Relaxed point defects in Ru2BeSi (Fm-3m)

Each is one defect in a periodic cell, named by the atoms that it adds and removes. Nearby atoms may have rearranged, and its site needn't be the most stable one. Unless it was free, the lattice is the bulk crystal's, which may come from another functional.

One interstitial H atom (Be4HRu8Si4), relaxed in r2SCAN with the lattice free:
17
Lattice="0 0.0104 -5.7039 5.7074 0 0 0 -5.7365 0.0104" pbc="T T T"
Si 0.003 -2.871 -5.689
Si 2.857 -0.031 -5.693
Ru 1.459 -4.283 -4.304
Ru 4.255 -4.283 -4.304
Ru 1.413 -1.418 -4.259
Ru 4.301 -1.418 -4.259
Si 0.003 -5.571 -2.889
Be 0.003 -3.076 -2.879
Si 2.857 -2.873 -2.853
Be 2.857 0.001 -2.86
H 0.003 -1.581 -2.394
Ru 1.445 -4.317 -1.408
Ru 4.269 -4.317 -1.408
Ru 1.441 -1.452 -1.423
Ru 4.273 -1.452 -1.423
Be 2.857 -2.819 -0.003
Be 0.003 -0.001 0
